Relaxed structures: SrRu2BGe2

One point defect at a time was put into SrRu2BGe2: B vacancy; Sr vacancy; C interstitial. The perfect cell has 24 atoms. Its lattice was held, and the atoms relaxed.

A neutral B vacancy in SrRu2BGe2 (P4/mmm), 24-atom cell, relaxed in r2SCAN:
{"group": "I4/mmm", "cell": {"a": 8.357, "c": 11.367}, "sites": [["B", "2a", 0, 0, 0], ["B", "4c", 0, 0.5, 0], ["Ge", "16m", 0.2461, 0.2461, 0.3717], ["Ru", "8i", 0, 0.2447, 0], ["Ru", "8j", 0, 0.2629, 0.5], ["Sr", "4d", 0, 0.5, 0.25], ["Sr", "4e", 0, 0, 0.2556]]}

A neutral B vacancy in SrRu2BGe2 (P4/mmm), 24-atom cell, relaxed in PBEsol:
{"group": "I4/mmm", "cell": {"a": 8.31, "c": 11.25}, "sites": [["B", "2a", 0, 0, 0], ["B", "4c", 0, 0.5, 0], ["Ge", "16m", 0.2463, 0.2463, 0.3704], ["Ru", "8i", 0, 0.2454, 0], ["Ru", "8j", 0, 0.261, 0.5], ["Sr", "4d", 0, 0.5, 0.25], ["Sr", "4e", 0, 0, 0.2557]]}

A neutral Sr vacancy in SrRu2BGe2 (P4/mmm), 24-atom cell, relaxed in r2SCAN:
{"group": "I4/mmm", "cell": {"a": 8.357, "c": 11.367}, "sites": [["B", "4d", 0, 0.5, 0.25], ["B", "4e", 0, 0, 0.227], ["Ge", "16m", 0.2436, 0.2436, 0.1173], ["Ru", "16n", 0, 0.2499, 0.2531], ["Sr", "2b", 0, 0, 0.5], ["Sr", "4c", 0, 0.5, 0]]}

A neutral Sr vacancy in SrRu2BGe2 (P4/mmm), 24-atom cell, relaxed in PBEsol:
{"group": "I4/mmm", "cell": {"a": 8.31, "c": 11.25}, "sites": [["B", "4d", 0, 0.5, 0.25], ["B", "4e", 0, 0, 0.2245], ["Ge", "16m", 0.2434, 0.2434, 0.1164], ["Ru", "16n", 0, 0.2497, 0.2536], ["Sr", "2b", 0, 0, 0.5], ["Sr", "4c", 0, 0.5, 0]]}

A neutral C interstitial in SrRu2BGe2 (P4/mmm), 24-atom cell, relaxed in r2SCAN:
25
Lattice="-4.1784 4.1784 -5.6837 -4.1784 4.1784 5.6837 4.1784 4.1784 -5.6837" pbc="T T T"
B -0.058 8.402 -8.675
Ru 0.001 6.341 -8.542
Ge 2.077 6.266 -7.079
Ge -2.175 10.518 -7.058
Ge -2.155 6.351 -6.963
Sr -0.119 8.462 -5.884
Sr -0.062 4.2 -5.653
Ge 2.211 6.132 -4.459
Ge -2.161 6.295 -4.327
Ge -2.117 10.46 -4.342
C 0.957 7.386 -3.846
B 0.036 8.307 -3.187
Ru -2.176 4.164 -2.858
Ru 2.042 4.187 -2.851
Ru -4.201 6.301 -2.851
B -0.064 4.146 -2.816
B -4.16 8.407 -2.816
Ru -2.101 8.367 -2.84
Ru -0.196 6.099 -2.649
Ru -6.112 8.539 -2.649
Ge -2.186 6.32 -1.28
Sr -0.021 8.364 -0.122
Sr -0.036 4.227 0.03
Ge -2.13 6.326 1.357
Ru -4.202 6.265 2.843

A neutral C interstitial in SrRu2BGe2 (P4/mmm), 24-atom cell, relaxed in PBEsol:
25
Lattice="-4.1552 4.1552 -5.6248 -4.1552 4.1552 5.6248 4.1552 4.1552 -5.6248" pbc="T T T"
B -0.06 8.357 -8.6
Ru -0.007 6.302 -8.445
Ge 2.064 6.232 -6.99
Ge -2.153 10.449 -6.97
Ge -2.142 6.314 -6.873
Sr -0.122 8.419 -5.83
Sr -0.057 4.182 -5.599
Ge 2.218 6.079 -4.419
Ge -2.145 6.261 -4.287
Ge -2.107 10.403 -4.306
C 0.956 7.341 -3.828
B 0.026 8.27 -3.166
Ru -0.026 2.073 -2.806
Ru -2.16 4.149 -2.82
B -0.065 4.127 -2.806
Ru 2.025 4.162 -2.804
Ru -4.176 6.272 -2.804
Ru -2.087 8.323 -2.806
B -4.141 8.362 -2.806
Ru -0.183 6.086 -2.621
Ru -6.1 8.48 -2.621
Ge -2.172 6.284 -1.249
Sr -0.017 8.314 -0.122
Sr -0.041 4.199 0.025
Ge -2.119 6.287 1.338
